Crystal record: Be2AuGaSe4 (I-42m)

Be2AuGaSe4 was derived from Be2CuGaSe4 (I-42m; itself a constructed crystal) by replacing Cu by Au.

Method
We optimised the atoms and lattice with plane-wave HSE06 in our DFT code, keeping the symmetry. For comparison we relaxed it with r2SCAN (our DFT code) and the machine-learned potential MACE-MPA-0+D3(BJ).

Computing times, on virtual CPUs of a shared AMD EPYC server
Method | k-points | One run
HSE06 (our DFT code) | 6×6×6 | 89 s on 4 CPUs
HSE06 (VASP) | 3×3×3 | not given
r2SCAN (our DFT code) | 6×6×6 | 59 s on 1 CPU
revTPSS (VASP) | 6×6×6 | not given
v2-sregTM (VASP) | 6×6×6 | not given
M06-2X (VASP) | 3×3×3 | not given
MACE-MPA-0+D3(BJ) | n/a | under 1 s on 1 CPU
One run is the wall time to compute the 8-atom cell from scratch, at fixed geometry with those k-points, plus any analysis of its bands, orbitals and charges, which differs between methods. Semilocal runs correct the energies, forces and stresses of HSE06 (VASP) for a coarse k-mesh, and a single run's time leaves them out.

Properties
Property | Method and value
Band gap (eV) | HSE06 gives 2.12, r2SCAN gives 1.61
Formation energy (eV/atom) | HSE06 gives −0.626, r2SCAN gives −0.609, MACE-MPA-0+D3(BJ) gives −0.500
Volume per atom (Å³) | HSE06 gives 20.59, r2SCAN gives 20.64, MACE-MPA-0+D3(BJ) gives 20.35
Bulk modulus (GPa) | MACE-MPA-0+D3(BJ) gives 73
Harmonic-mean electron mass (m_e) | r2SCAN gives 0.160
Harmonic-mean hole mass (m_e) | r2SCAN gives 0.33

In HSE06 the gap is direct; the valence edge is mainly Se p and Au d; the conduction edge is mainly Se s and Ga s. M06-2X typically makes a semiconductor's gap 2.3 eV too wide. The hybrid M06-2X in the program VASP disagrees on the band gap, giving 4.91 eV. Local-orbital LDA in the program GPAW disagrees on the band gap, giving 0.94 eV.

Stability
At 0 K, HSE06 finds no imaginary vibration at the zone centre.

Structure
data_Be2AuGaSe4
_symmetry_space_group_name_H-M 'I-42m'
_symmetry_Int_Tables_number 121
_cell_length_a 5.476
_cell_length_b 5.476
_cell_length_c 10.987
_cell_angle_alpha 90
_cell_angle_beta 90
_cell_angle_gamma 90
loop_
_atom_site_label
_atom_site_fract_x
_atom_site_fract_y
_atom_site_fract_z
Be1 0 0.5 0.25
Au1 0 0 0
Ga1 0 0 0.5
Se1 0.2381 0.2381 0.3581